Crystal record: NaYBiI (P4/mmm)

This crystal was built from NaLaAsI (P4/mmm; itself a randomly generated crystal) by replacing As by Bi, then replacing La by Y.

Method
Structure relaxed by PBE in the program VASP. Relaxed separately: the machine-learned potential MACE-MPA-0.

Computing times, on virtual CPUs of a shared server
Method | k-points | One run
PBE (VASP) | 8×8×6 | 84 s on 1 CPU
r2SCAN+rVV10 (VASP) | 8×8×6 | 7.9 min on 1 CPU
MACE-MPA-0 | n/a | under 1 s on 1 CPU
One run is the wall time to compute the 4-atom cell from scratch, at fixed geometry with those k-points, plus any analysis of its bands, orbitals and charges, which differs between methods.

The formation energy's elemental references include the I2 molecule.

Properties
Property | Method and value
Formation energy (eV/atom) | PBE gives −0.975, MACE-MPA-0 gives −0.957
Volume per atom (Å³) | PBE gives 32.50, MACE-MPA-0 gives 32.92
Bulk modulus (GPa) | MACE-MPA-0 gives 36

It has no band gap in PBE, and the states at the Fermi level are mainly Y d and Bi p.

Stability
At 0 K, MACE-MPA-0 finds no imaginary vibration in a supercell of 32 atoms.

Structure
The crystal is tetragonal, P4/mmm (No. 123), with a = 4.454 Å, c = 6.554 Å. Its sites are Na 1d (1/2, 1/2, 1/2); Bi 1c (1/2, 1/2, 0); I 1b (0, 0, 1/2); Y 1a (0, 0, 0).